Relaxed point defects in SrNb2O6 (Pnma)

Each is one defect in a periodic cell, named by the atoms that it adds and removes. Nearby atoms may have rearranged, and its site needn't be the most stable one. Unless it was free, the lattice is the bulk crystal's, which may come from another functional.

One O vacancy (Nb16O47Sr8, charge +2), loosely relaxed in r2SCAN:
71
Lattice="0 7.6176 -5.6258 0 7.6176 5.6258 11.098 0 0" pbc="T T T"
O 8.727 7.193 -4.84
O 5.735 7.457 -4.417
O 0.287 7.326 -4.053
O 3.236 7.359 -3.648
O 9.636 9.521 -3.636
Nb 9.495 7.656 -2.97
O 1.616 9.521 -3.028
Sr 6.086 9.522 -2.961
Nb 1.618 3.844 -2.66
Nb 1.578 7.573 -2.652
Nb 1.581 11.46 -2.654
O 9.462 5.709 -2.585
Sr 5.189 5.763 -2.64
O 7.882 3.406 -2.026
O 1.486 5.725 -1.979
O 7.878 7.995 -2.024
O 7.878 11.047 -2.024
O 10.838 3.541 -1.566
O 10.826 7.895 -1.582
O 10.824 11.147 -1.579
O 5.216 3.497 -1.239
O 5.244 7.947 -1.218
O 5.244 11.097 -1.217
O 6.92 5.705 -0.797
O 2.343 8.075 -0.759
O 2.344 10.967 -0.759
O 6.921 13.338 -0.797
O 2.372 3.342 -0.736
O 3.858 5.785 -0.389
O 3.859 13.259 -0.386
Nb 7.153 3.839 -0.18
Sr 10.681 5.718 -0.211
Sr 10.681 13.324 -0.212
Nb 7.163 7.565 -0.128
Nb 7.162 11.478 -0.128
Nb 3.929 4.023 0.088
Nb 3.928 15.022 0.089
Sr 0.408 1.902 0.215
O 7.2 1.904 0.213
Nb 3.944 7.762 0.175
Sr 0.381 9.52 0.217
O 7.181 9.522 0.221
Nb 3.945 11.281 0.176
O 8.726 4.234 0.787
O 8.777 7.203 0.781
O 8.775 11.842 0.783
O 4.115 9.521 0.964
O 5.734 3.968 1.209
O 5.822 7.321 1.242
O 5.822 11.722 1.243
O 0.285 4.097 1.574
O 0.306 7.338 1.585
O 0.306 11.701 1.584
O 3.237 4.069 1.978
O 3.206 7.132 2.001
O 9.664 9.521 2.004
O 3.206 11.91 2.002
O 1.689 9.52 2.594
Sr 6.012 9.521 2.636
Nb 9.496 3.765 2.658
Nb 9.519 7.659 2.671
Nb 9.518 11.381 2.67
Sr 5.189 5.664 2.985
O 9.461 5.716 3.041
Nb 1.618 7.569 2.969
O 1.484 5.698 3.648
O 7.882 8.019 3.599
O 10.837 7.885 4.06
O 5.217 7.928 4.388
O 2.371 8.08 4.889
Nb 7.152 7.586 5.445

One Sr vacancy (Nb16O48Sr7, charge -1, atomic moments summing to 0.8 μB), loosely relaxed in r2SCAN:
71
Lattice="0 7.6176 -5.6258 0 7.6176 5.6258 11.098 0 0" pbc="T T T"
Nb 3.941 7.692 -5.467
O 8.759 7.188 -4.872
O 5.861 7.334 -4.38
O 0.277 7.293 -4.014
O 3.208 7.218 -3.576
O 9.592 9.518 -3.599
Nb 9.495 7.658 -2.995
Sr 5.995 9.524 -3.014
O 1.655 9.526 -2.827
Nb 1.591 7.56 -2.657
Nb 1.59 11.5 -2.654
Nb 1.57 3.822 -2.642
Sr 5.104 5.713 -2.6
O 9.431 5.705 -2.613
O 7.886 3.388 -2.06
O 7.861 8 -2.066
O 7.864 11.052 -2.066
O 1.431 5.71 -1.971
O 10.823 3.552 -1.626
O 10.782 7.883 -1.569
O 10.783 11.165 -1.571
O 5.266 3.514 -1.242
O 5.236 7.897 -1.239
O 5.237 11.152 -1.238
O 6.958 5.709 -0.858
O 6.957 13.34 -0.857
O 2.4 3.419 -0.824
O 2.318 7.973 -0.739
O 2.319 11.072 -0.74
Nb 7.151 3.852 -0.173
O 3.936 5.706 -0.178
Sr 10.674 5.67 -0.233
Nb 7.149 7.561 -0.178
Nb 7.151 11.487 -0.176
O 3.934 13.342 -0.18
Sr 10.672 13.375 -0.233
O 7.187 1.907 0.213
Nb 3.947 3.739 0.162
Nb 3.945 7.652 0.187
Sr 0.417 9.524 0.179
O 7.184 9.525 0.172
Nb 3.946 11.396 0.186
O 8.764 7.199 0.731
O 8.762 11.853 0.737
O 8.759 4.244 0.755
O 4.113 9.524 0.836
O 4.148 1.907 0.883
O 5.86 4.097 1.243
O 5.852 7.339 1.246
O 5.852 11.71 1.247
O 0.298 7.323 1.536
O 0.294 11.724 1.537
O 0.277 4.138 1.612
O 9.666 9.522 1.924
O 3.21 4.214 2.052
O 3.207 7.207 2.057
O 3.206 11.844 2.055
O 1.648 9.525 2.513
Nb 9.499 3.736 2.618
Nb 9.51 7.663 2.637
Sr 5.988 9.523 2.593
Nb 9.516 11.359 2.635
Sr 5.105 5.72 3.026
O 9.432 5.723 3.008
Nb 1.569 7.614 2.982
O 7.883 8.041 3.563
O 1.434 5.723 3.659
O 10.82 7.875 3.997
O 5.263 7.917 4.385
O 2.395 8.015 4.805
Nb 7.149 7.576 5.457

One Nb vacancy (Nb15O48Sr8, charge -5), loosely relaxed in r2SCAN:
71
Lattice="0 7.6176 -5.6258 0 7.6176 5.6258 11.098 0 0" pbc="T T T"
Nb 3.953 7.69 -5.432
O 8.768 7.17 -4.903
O 5.893 7.339 -4.37
O 0.261 7.262 -4.073
O 9.643 9.482 -3.685
O 3.261 7.13 -3.576
O 1.669 9.379 -3.156
Nb 9.531 7.653 -3.018
Sr 6.044 9.562 -3.039
Nb 1.618 7.65 -2.685
Nb 1.628 3.849 -2.608
Sr 5.137 5.67 -2.613
O 9.421 5.699 -2.6
O 7.887 3.372 -2.093
O 7.904 8.02 -2.071
O 7.822 11.047 -2.092
O 1.375 5.664 -1.938
O 10.746 3.494 -1.56
O 10.799 7.897 -1.584
O 10.53 11.059 -1.386
O 5.281 7.938 -1.264
O 5.231 11.121 -1.261
O 5.282 3.54 -1.237
O 6.982 5.74 -0.91
O 6.949 13.356 -0.871
O 2.342 8.031 -0.763
O 2.299 3.413 -0.719
O 2.298 10.994 -0.462
O 3.947 5.755 -0.307
Nb 7.181 11.456 -0.293
Nb 7.087 3.861 -0.214
Sr 10.631 5.684 -0.236
Nb 7.157 7.572 -0.184
Sr 10.712 13.262 -0.241
O 3.945 13.354 -0.204
Nb 3.962 7.668 0.148
O 7.205 1.892 0.194
Sr 0.473 9.545 0.199
O 7.213 9.502 0.199
Nb 3.912 11.385 0.174
Sr 0.491 1.963 0.285
Nb 3.869 3.826 0.341
O 8.637 4.269 0.747
O 8.766 7.198 0.744
O 8.739 11.855 0.747
O 4.191 1.891 0.865
O 4.2 9.491 0.861
O 5.858 4.118 1.25
O 5.867 7.298 1.232
O 5.896 11.697 1.212
O 0.082 4.091 1.479
O 0.272 7.321 1.566
O 0.274 11.712 1.598
O 9.664 9.516 1.919
O 3.328 4.326 1.972
O 3.238 7.206 2.017
O 3.263 11.833 2.115
Nb 9.756 3.776 2.61
Sr 5.977 9.563 2.597
Nb 9.51 11.364 2.612
Nb 9.532 7.653 2.662
O 1.603 9.542 2.658
Sr 5.048 5.685 3.04
Nb 1.603 7.465 3.001
O 9.461 5.749 3.064
O 7.877 8.055 3.543
O 1.42 5.877 3.812
O 10.77 7.971 4.075
O 5.264 7.902 4.379
O 2.387 8.114 4.88
Nb 7.148 7.575 5.436

One Nb vacancy (Nb15O48Sr8, charge -4, atomic moments summing to 0.8 μB), loosely relaxed in r2SCAN:
71
Lattice="0 7.6176 -5.6258 0 7.6176 5.6258 11.098 0 0" pbc="T T T"
Nb 3.955 7.697 -5.435
O 8.778 7.169 -4.911
O 5.894 7.332 -4.372
O 0.255 7.271 -4.079
O 9.625 9.49 -3.666
O 3.27 7.163 -3.575
O 1.638 9.412 -3.199
Nb 9.526 7.639 -3.027
Sr 5.992 9.55 -3.032
Nb 1.621 7.683 -2.699
Nb 1.632 3.85 -2.605
Sr 5.138 5.692 -2.588
O 9.419 5.7 -2.603
O 7.901 3.366 -2.086
O 7.899 8.019 -2.072
O 7.778 11.034 -2.103
O 1.391 5.683 -1.972
O 10.762 3.51 -1.56
O 10.804 7.919 -1.601
O 10.538 11.054 -1.422
O 5.288 7.931 -1.258
O 5.343 3.54 -1.215
O 5.228 11.127 -1.227
O 7.013 5.732 -0.878
O 6.96 13.342 -0.867
O 2.352 8.042 -0.776
O 2.295 3.426 -0.702
O 2.275 11.004 -0.469
O 3.961 5.751 -0.301
Sr 10.648 5.759 -0.304
Nb 7.109 3.863 -0.208
Nb 7.164 7.584 -0.185
Nb 7.13 11.485 -0.208
Sr 10.737 13.268 -0.24
O 3.94 13.353 -0.193
Sr 0.461 1.916 0.24
O 7.224 1.889 0.214
Nb 3.966 7.683 0.156
Sr 0.476 9.531 0.219
O 7.215 9.517 0.199
Nb 3.879 11.398 0.18
Nb 3.875 3.842 0.338
O 8.783 4.213 0.696
O 8.774 7.201 0.742
O 8.75 11.848 0.74
O 4.206 1.899 0.836
O 4.199 9.499 0.862
O 5.874 7.312 1.231
O 5.907 4.127 1.262
O 5.909 11.715 1.259
O 11.073 4.09 1.415
O 0.273 7.315 1.559
O 0.28 11.706 1.597
O 9.665 9.508 1.932
O 3.342 4.306 1.98
O 3.242 7.202 2.011
O 3.281 11.828 2.127
Sr 5.983 9.547 2.608
Nb 9.523 11.355 2.616
Nb 9.536 3.729 2.718
Nb 9.527 7.639 2.65
O 1.606 9.543 2.659
Sr 5.057 5.689 3.048
Nb 1.609 7.453 2.997
O 9.434 5.721 3.066
O 7.883 8.045 3.546
O 1.416 5.845 3.766
O 10.773 7.937 4.062
O 5.274 7.896 4.38
O 2.382 8.093 4.872
Nb 7.152 7.586 5.442

One interstitial O atom (Nb16O49Sr8, charge -2), loosely relaxed in r2SCAN:
73
Lattice="0 7.6176 -5.6258 0 7.6176 5.6258 11.098 0 0" pbc="T T T"
Nb 3.907 7.629 -5.264
O 8.696 7.202 -4.81
O 2.005 7.873 -4.848
O 5.851 7.337 -4.353
O 0.028 7.191 -3.952
O 9.628 9.567 -3.622
O 3.518 7.175 -3.228
Nb 9.467 7.736 -2.96
Sr 5.979 9.498 -2.999
Nb 1.648 7.614 -2.874
O 1.527 9.582 -2.938
Nb 1.569 3.917 -2.654
Sr 5.266 5.666 -2.575
Nb 1.57 11.552 -2.632
O 9.344 5.703 -2.492
O 1.414 5.752 -2.051
O 7.864 3.372 -2.031
O 7.83 8.027 -1.99
O 7.865 11.009 -2.038
O 10.807 3.544 -1.575
O 10.779 7.926 -1.57
O 10.78 11.203 -1.555
O 5.281 3.481 -1.22
O 5.315 7.898 -1.208
O 5.238 11.142 -1.226
O 2.338 8.055 -0.872
O 2.313 3.374 -0.775
O 6.995 5.691 -0.788
O 6.973 13.3 -0.845
O 2.328 11.055 -0.748
O 3.938 5.673 -0.316
Sr 10.682 5.77 -0.239
Nb 7.141 11.442 -0.153
Sr 10.647 13.393 -0.227
Nb 7.143 3.81 -0.115
Nb 7.117 7.537 -0.127
O 3.921 13.32 -0.117
Nb 3.882 7.63 0.068
Sr 0.342 1.94 0.249
Nb 3.94 3.738 0.152
Sr 0.425 9.535 0.158
Nb 3.941 11.349 0.204
O 7.226 1.913 0.278
O 7.202 9.518 0.258
O 8.778 4.25 0.776
O 8.755 7.198 0.799
O 4.1 9.489 0.832
O 8.744 11.867 0.781
O 4.189 1.936 0.876
O 5.834 4.119 1.268
O 5.827 7.313 1.284
O 5.844 11.666 1.261
O 0.231 7.358 1.517
O 0.265 4.141 1.579
O 0.26 11.764 1.567
O 3.109 7.065 1.809
O 3.184 4.227 2.025
O 9.666 9.566 1.957
O 3.229 11.809 2.085
O 1.583 9.563 2.459
Nb 9.583 7.747 2.595
Sr 5.955 9.47 2.627
Nb 9.472 3.857 2.671
Nb 9.463 11.47 2.676
Nb 1.674 7.673 2.947
O 9.439 5.75 3.073
Sr 5.009 5.763 3.079
O 7.962 8.059 3.604
O 1.437 5.756 3.663
O 10.91 7.945 4.038
O 2.894 8.096 4.296
O 5.348 7.885 4.452
Nb 7.1 7.549 5.411

One interstitial O atom (Nb16O49Sr8, charge -1, atomic moments summing to 0.9 μB), loosely relaxed in r2SCAN:
73
Lattice="0 7.6176 -5.6258 0 7.6176 5.6258 11.098 0 0" pbc="T T T"
Nb 3.936 7.612 -5.319
O 1.946 7.633 -5.122
O 8.724 7.217 -4.812
O 5.85 7.324 -4.348
O 0.089 7.24 -3.914
O 9.646 9.566 -3.622
O 3.445 7.217 -3.287
O 1.576 9.547 -3.01
Sr 5.967 9.503 -3.003
Nb 9.461 7.756 -2.94
Nb 1.635 7.628 -2.798
Nb 1.576 3.928 -2.646
Sr 5.214 5.667 -2.571
Nb 1.581 11.566 -2.628
O 9.361 5.719 -2.507
O 7.866 3.379 -2.036
O 1.417 5.751 -2.013
O 7.828 8.043 -1.992
O 7.879 11.015 -2.035
O 10.805 3.543 -1.575
O 10.807 11.207 -1.562
O 10.765 7.939 -1.541
O 5.264 3.489 -1.216
O 5.289 7.894 -1.213
O 5.254 11.13 -1.224
O 2.315 3.391 -0.772
O 6.986 5.693 -0.8
O 2.312 8.033 -0.833
O 2.335 11.04 -0.767
O 6.986 13.302 -0.837
O 3.917 5.685 -0.26
Sr 10.675 5.76 -0.234
Sr 10.703 13.412 -0.208
Nb 7.15 3.795 -0.121
Nb 7.121 7.519 -0.13
Nb 7.153 11.421 -0.139
O 3.951 13.31 -0.149
Nb 3.897 7.628 0.09
Sr 0.369 1.934 0.238
Nb 3.938 3.723 0.166
Sr 0.41 9.562 0.172
Nb 3.952 11.343 0.194
O 7.209 1.903 0.264
O 7.203 9.513 0.26
O 8.776 4.242 0.779
O 8.754 7.198 0.806
O 4.101 9.493 0.835
O 8.76 11.864 0.777
O 4.141 1.915 0.888
O 5.837 4.1 1.261
O 5.823 7.318 1.272
O 5.844 11.672 1.261
O 0.26 7.359 1.516
O 0.287 4.135 1.579
O 0.265 11.771 1.577
O 3.16 7.135 1.914
O 3.197 4.227 2.042
O 9.666 9.56 1.963
O 3.223 11.827 2.071
O 1.593 9.566 2.465
Nb 9.526 7.761 2.62
Sr 5.939 9.476 2.631
Nb 9.479 3.861 2.674
Nb 9.467 11.48 2.676
Nb 1.614 7.665 2.89
Sr 5.066 5.732 3.065
O 9.458 5.752 3.065
O 7.926 8.057 3.603
O 1.46 5.773 3.652
O 10.88 7.949 4.026
O 5.323 7.87 4.442
O 2.814 8.233 4.396
Nb 7.113 7.519 5.442

One interstitial Sr atom (Nb16O48Sr9, charge +2), loosely relaxed in r2SCAN:
73
Lattice="0 7.6176 -5.6258 0 7.6176 5.6258 11.098 0 0" pbc="T T T"
Nb 3.975 7.603 -5.446
O 8.775 7.228 -4.931
O 5.839 7.313 -4.399
O 0.315 7.355 -4.073
O 9.684 9.537 -3.675
O 3.22 7.17 -3.549
Nb 9.509 7.695 -3.046
O 1.642 9.502 -2.965
Sr 6.032 9.514 -3.034
O 9.422 5.712 -2.772
Nb 1.595 3.876 -2.665
Nb 1.6 7.569 -2.664
Sr 5.18 5.708 -2.581
Nb 1.577 11.43 -2.532
O 7.876 10.999 -2.053
O 7.911 3.41 -2.048
O 7.918 8.017 -2.046
O 1.337 5.715 -1.937
O 10.767 3.566 -1.588
O 10.77 7.86 -1.586
O 10.813 11.124 -1.541
O 5.29 3.508 -1.274
O 5.298 7.921 -1.282
O 5.224 11.135 -1.249
O 6.942 13.33 -0.893
O 7.11 5.714 -0.805
O 2.356 3.498 -0.721
O 2.356 7.934 -0.72
O 2.332 10.986 -0.707
Sr 10.031 5.709 -0.421
Nb 7.141 3.81 -0.183
O 4.025 5.721 -0.166
Nb 7.156 7.622 -0.181
Nb 7.143 11.499 -0.191
O 3.881 13.321 -0.231
Sr 10.681 13.332 -0.192
O 7.162 1.887 0.19
Sr 0.426 1.952 0.218
Nb 4.059 3.647 0.179
Nb 4.069 7.736 0.159
Sr 0.424 9.472 0.218
O 7.167 9.54 0.193
Nb 3.975 11.385 0.187
Sr 1.721 5.715 0.453
O 8.775 11.817 0.695
O 8.704 4.149 0.83
O 8.716 7.278 0.827
O 4.139 1.879 0.886
O 4.14 9.533 0.89
O 5.825 4.067 1.24
O 5.834 7.358 1.237
O 5.839 11.724 1.227
O 0.314 11.688 1.55
O 0.281 4.109 1.604
O 0.285 7.318 1.609
O 3.109 4.228 1.992
O 3.112 7.198 2.001
O 9.684 9.505 1.953
O 3.216 11.87 2.07
Sr 6.024 9.522 2.597
Nb 9.502 11.347 2.579
Nb 9.497 3.765 2.684
Nb 9.503 7.66 2.688
O 1.64 9.546 2.669
Sr 5.075 5.709 2.991
O 9.455 5.712 3.042
Nb 1.588 7.632 3.089
O 1.445 5.711 3.648
O 7.877 8.042 3.573
O 10.812 7.918 4.088
O 5.223 7.899 4.377
O 2.332 8.047 4.924
Nb 7.145 7.548 5.434

One interstitial Nb atom (Nb17O48Sr8, charge +5), loosely relaxed in r2SCAN:
73
Lattice="0 7.6176 -5.6258 0 7.6176 5.6258 11.098 0 0" pbc="T T T"
Nb 3.993 7.592 -5.392
O 8.812 7.28 -4.955
O 5.82 7.31 -4.368
O 0.343 7.298 -4.015
O 9.745 9.567 -3.667
O 3.171 7.146 -3.499
Nb 9.508 7.688 -3.041
O 1.67 9.51 -2.972
Sr 6.006 9.521 -3.013
O 9.418 5.71 -2.796
Nb 1.577 3.831 -2.596
Sr 5.136 5.71 -2.563
Nb 1.582 7.623 -2.602
Nb 1.603 11.458 -2.483
O 7.898 3.399 -2.06
O 7.903 8.024 -2.058
O 7.836 11.012 -2.056
O 10.885 11.184 -1.735
O 10.754 3.525 -1.594
O 10.759 7.896 -1.593
O 1.345 5.707 -1.443
O 5.265 3.515 -1.279
O 5.269 7.91 -1.283
O 5.212 11.151 -1.208
O 7.066 5.712 -0.796
O 2.369 10.979 -0.757
O 6.964 13.328 -0.842
O 2.33 3.495 -0.648
O 2.327 7.918 -0.644
Sr 10.057 5.707 -0.41
Nb 7.123 3.808 -0.222
O 3.803 5.714 -0.196
Nb 7.133 7.621 -0.223
O 3.842 13.325 -0.192
Sr 10.668 13.332 -0.19
Nb 7.135 11.496 -0.139
Sr 0.417 1.939 0.201
O 7.128 1.888 0.188
Nb 4.07 3.586 0.191
Nb 4.077 7.825 0.184
Sr 0.417 9.485 0.198
O 7.127 9.535 0.194
Nb 3.99 11.432 0.233
Nb 1.882 5.717 0.532
O 8.81 11.761 0.672
O 8.705 4.128 0.805
O 8.713 7.295 0.8
O 4.089 1.863 0.955
O 4.086 9.553 0.956
O 5.787 4.073 1.219
O 5.788 7.347 1.215
O 0.586 4.384 1.299
O 0.581 7.051 1.308
O 5.817 11.727 1.26
O 0.341 11.746 1.61
O 3.04 4.402 1.863
O 3.038 7.027 1.868
O 9.747 9.471 1.957
O 3.167 11.893 2.126
Nb 9.37 3.762 2.631
Nb 9.379 7.651 2.631
Sr 6.004 9.515 2.618
Nb 9.503 11.343 2.583
O 1.668 9.54 2.661
Sr 5.139 5.71 3.009
O 9.49 5.709 2.951
Nb 1.608 7.617 3.135
O 7.844 8.024 3.568
O 1.512 5.712 3.705
O 10.887 7.857 3.895
O 5.214 7.883 4.418
O 2.372 8.056 4.869
Nb 7.139 7.549 5.484

One interstitial Nb atom (Nb17O48Sr8, charge +4, atomic moments summing to 0.9 μB), loosely relaxed in r2SCAN:
73
Lattice="0 7.6176 -5.6258 0 7.6176 5.6258 11.098 0 0" pbc="T T T"
Nb 3.985 7.597 -5.38
O 8.813 7.274 -4.961
O 5.846 7.31 -4.354
O 0.327 7.283 -4.017
O 9.747 9.565 -3.679
O 3.181 7.147 -3.487
Nb 9.515 7.683 -3.052
O 1.663 9.49 -2.979
Sr 6.005 9.524 -3.012
O 9.401 5.712 -2.787
Nb 1.584 3.827 -2.591
Sr 5.13 5.71 -2.564
Nb 1.584 7.615 -2.595
Nb 1.594 11.44 -2.477
O 7.907 3.395 -2.062
O 7.907 8.03 -2.063
O 7.84 11.011 -2.066
O 10.871 11.167 -1.726
O 10.755 3.523 -1.593
O 10.757 7.9 -1.595
O 1.348 5.71 -1.421
O 5.274 3.52 -1.278
O 5.277 7.907 -1.278
O 5.217 11.142 -1.202
O 6.96 13.328 -0.851
O 7.076 5.712 -0.805
O 2.346 3.468 -0.668
O 2.341 7.95 -0.66
O 2.355 11.018 -0.741
Sr 10.061 5.709 -0.418
Nb 7.122 3.807 -0.229
O 3.791 5.715 -0.197
Nb 7.127 7.624 -0.23
O 3.872 13.324 -0.173
Sr 10.679 13.33 -0.201
Nb 7.127 11.499 -0.137
Sr 0.44 1.938 0.205
O 7.137 1.89 0.191
Nb 4.067 3.597 0.198
Nb 4.068 7.823 0.194
Sr 0.437 9.487 0.205
O 7.139 9.533 0.196
Nb 3.98 11.433 0.241
Nb 1.864 5.718 0.562
O 8.812 11.768 0.666
O 8.707 4.131 0.8
O 8.713 7.293 0.796
O 4.085 1.879 0.967
O 4.089 9.54 0.974
O 5.798 4.082 1.221
O 5.798 7.339 1.217
O 0.57 4.366 1.27
O 0.566 7.059 1.276
O 5.847 11.731 1.273
O 0.324 11.76 1.61
O 3.039 4.397 1.864
O 3.039 7.03 1.87
O 9.746 9.474 1.948
O 3.18 11.891 2.136
Nb 9.375 3.759 2.625
Nb 9.381 7.65 2.624
Sr 6.004 9.515 2.617
Nb 9.516 11.346 2.573
O 1.659 9.556 2.651
O 9.495 5.708 2.95
Sr 5.112 5.712 3.022
Nb 1.601 7.623 3.148
O 1.465 5.711 3.643
O 7.846 8.024 3.557
O 10.873 7.872 3.901
O 5.22 7.89 4.423
O 2.359 8.017 4.888
Nb 7.128 7.548 5.485

O in place of one Sr atom (Nb16O49Sr7, charge +2), loosely relaxed in r2SCAN:
72
Lattice="0 7.6176 -5.6258 0 7.6176 5.6258 11.098 0 0" pbc="T T T"
Nb 3.914 7.693 -5.481
O 8.785 7.251 -4.853
O 5.845 7.314 -4.394
O 0.265 7.256 -4.018
O 10.039 9.644 -3.921
O 3.211 7.185 -3.603
Nb 9.483 7.466 -2.986
O 1.582 9.484 -2.982
Sr 5.91 9.507 -3.027
Nb 1.578 3.833 -2.656
Nb 1.592 7.466 -2.674
Sr 5.125 5.73 -2.569
O 9.39 5.686 -2.496
Nb 1.725 11.485 -2.442
O 7.895 3.367 -2.063
O 7.935 8.109 -2.106
O 7.859 10.967 -2.07
O 1.417 5.685 -1.93
O 10.832 11.114 -1.768
O 10.812 3.523 -1.627
O 10.783 7.912 -1.62
O 5.289 3.521 -1.223
O 5.275 7.886 -1.237
O 5.287 11.156 -1.209
O 2.383 3.361 -0.837
O 7.024 5.708 -0.849
O 2.353 8.045 -0.832
O 7.016 13.325 -0.849
O 2.356 11.002 -0.735
Nb 7.092 3.824 -0.178
O 3.897 5.703 -0.194
Sr 10.657 5.697 -0.235
Nb 7.156 7.565 -0.185
O 3.894 13.307 -0.232
Sr 10.724 13.43 -0.232
Nb 7.176 11.469 -0.131
Nb 3.903 3.754 0.147
Sr 0.399 9.507 0.132
Nb 3.944 7.673 0.168
O 7.226 9.541 0.214
Nb 4.061 11.434 0.249
O 7.221 1.907 0.252
O 4.11 1.889 0.826
O 8.771 4.219 0.812
O 8.753 7.177 0.77
O 4.113 9.526 0.823
O 8.787 11.901 0.756
O 0.162 2.337 1.239
O 5.851 4.092 1.247
O 5.857 7.345 1.222
O 5.849 11.719 1.274
O 0.298 3.723 1.362
O 0.269 7.325 1.517
O 0.292 11.74 1.545
O 9.662 9.543 1.852
O 3.201 7.201 2.028
O 3.212 4.155 2.073
O 3.224 11.851 2.082
O 1.653 9.533 2.434
Nb 9.502 7.773 2.617
Sr 5.963 9.499 2.604
Nb 9.513 11.313 2.644
Nb 9.342 3.965 2.668
Nb 1.576 7.686 2.924
Sr 5.127 5.724 3.018
O 9.435 5.75 3.093
O 1.318 5.667 3.477
O 7.894 8.051 3.568
O 10.822 7.924 3.965
O 5.278 7.894 4.394
O 2.347 7.923 4.777
Nb 7.125 7.565 5.458

O in place of one Sr atom (Nb16O49Sr7, charge +4), loosely relaxed in r2SCAN:
72
Lattice="0 7.6176 -5.6258 0 7.6176 5.6258 11.098 0 0" pbc="T T T"
Nb 4 7.673 -5.46
O 8.795 7.139 -4.835
O 5.85 7.345 -4.425
O 0.299 7.342 -3.988
O 3.228 7.174 -3.573
O 9.646 9.513 -3.57
Sr 5.993 9.521 -3.105
Nb 9.558 7.674 -2.961
Nb 1.638 7.564 -2.656
O 1.747 9.523 -2.67
Nb 1.636 11.482 -2.654
Nb 1.787 3.807 -2.632
Sr 5.229 5.7 -2.638
O 9.547 5.634 -2.466
O 7.876 3.422 -2.069
O 7.855 7.985 -2.122
O 7.86 11.047 -2.118
O 1.365 5.656 -2.01
O 10.779 7.878 -1.519
O 10.783 11.166 -1.521
O 10.801 3.001 -1.28
O 5.269 7.918 -1.294
O 5.271 11.128 -1.295
O 5.268 3.514 -1.242
O 2.342 3.444 -0.801
O 6.996 5.729 -0.815
O 6.994 13.321 -0.825
O 10.461 1.909 -0.658
O 2.249 7.813 -0.686
O 2.249 11.241 -0.687
Nb 7.073 7.627 -0.304
Nb 7.073 11.462 -0.316
O 3.952 13.342 -0.255
Nb 7.221 3.869 -0.163
O 3.956 5.701 -0.238
Sr 10.789 5.703 -0.142
Sr 10.789 13.339 -0.146
Nb 3.98 7.608 0.131
Nb 3.984 11.42 0.135
O 7.264 1.907 0.206
Nb 4.003 3.73 0.178
Sr 0.447 9.524 0.219
O 7.29 9.523 0.198
O 8.741 7.169 0.722
O 3.999 9.524 0.701
O 8.745 11.871 0.719
O 8.796 4.285 0.795
O 4.095 1.901 0.85
O 5.85 4.078 1.202
O 5.811 7.391 1.173
O 5.813 11.659 1.171
O 0.299 4.072 1.633
O 0.216 7.383 1.831
O 0.217 11.667 1.825
O 3.305 11.869 2.05
O 3.229 4.252 2.053
O 3.304 7.184 2.055
O 9.741 9.521 2.136
Nb 9.347 7.557 2.443
Nb 9.349 11.479 2.438
O 1.74 9.525 2.485
Sr 5.959 9.522 2.589
Nb 9.562 3.725 2.657
Sr 5.221 5.731 2.981
Nb 1.789 7.631 3.002
O 9.55 5.785 3.148
O 1.361 5.773 3.606
O 7.874 8.002 3.557
O 10.794 8.433 4.341
O 5.264 7.919 4.383
O 2.33 7.986 4.835
Nb 7.223 7.592 5.472

O in place of one Sr atom (Nb16O49Sr7, charge -2), loosely relaxed in r2SCAN:
72
Lattice="0 7.6176 -5.6258 0 7.6176 5.6258 11.098 0 0" pbc="T T T"
Nb 3.964 7.678 -5.471
O 8.806 7.196 -4.921
O 5.897 7.352 -4.384
O 0.306 7.185 -3.988
O 3.242 7.214 -3.57
O 8.845 9.466 -3.483
Nb 9.557 7.555 -3.03
Sr 6.078 9.528 -3.022
O 1.688 9.537 -2.904
Nb 1.625 7.637 -2.687
Nb 1.63 11.523 -2.673
Nb 1.588 3.893 -2.606
Sr 5.123 5.721 -2.615
O 9.426 5.718 -2.586
O 7.892 3.402 -2.094
O 7.853 7.862 -2.024
O 7.875 11.166 -2.012
O 1.45 5.72 -1.948
O 10.813 3.57 -1.615
O 10.778 7.966 -1.61
O 10.784 11.08 -1.603
O 5.255 3.521 -1.267
O 5.242 7.919 -1.245
O 5.255 11.135 -1.244
O 2.408 3.393 -0.813
O 6.914 5.695 -0.84
O 6.934 13.362 -0.832
O 2.331 7.977 -0.742
O 2.339 11.054 -0.737
Nb 7.16 3.888 -0.198
O 3.941 5.698 -0.185
Sr 10.703 5.692 -0.231
Nb 7.183 7.594 -0.19
Nb 7.185 11.508 -0.194
O 3.949 13.338 -0.176
Sr 10.719 13.34 -0.239
O 7.151 1.908 0.093
Nb 3.963 3.721 0.153
Nb 3.961 7.639 0.178
Sr 0.489 9.518 0.201
O 7.21 9.527 0.205
Nb 3.964 11.375 0.181
O 8.765 4.257 0.727
O 8.788 7.179 0.726
O 8.786 11.87 0.753
O 4.186 1.901 0.886
O 4.124 9.517 0.855
O 5.882 4.074 1.239
O 5.844 7.329 1.231
O 5.85 11.71 1.238
O 10.13 2.029 1.456
O 0.316 7.33 1.543
O 0.303 11.705 1.546
O 0.332 4.264 1.633
O 9.69 9.499 1.928
O 3.253 4.224 2.049
O 3.21 7.204 2.063
O 3.207 11.843 2.056
Nb 9.57 3.723 2.573
Nb 9.534 7.601 2.642
O 1.642 9.527 2.559
Sr 5.999 9.521 2.584
Nb 9.538 11.297 2.622
Sr 5.131 5.713 3.014
O 9.46 5.676 2.994
Nb 1.591 7.636 3.001
O 7.893 8.005 3.522
O 1.473 5.721 3.697
O 10.816 7.845 4.009
O 5.265 7.903 4.366
O 2.411 8.026 4.827
Nb 7.171 7.596 5.439
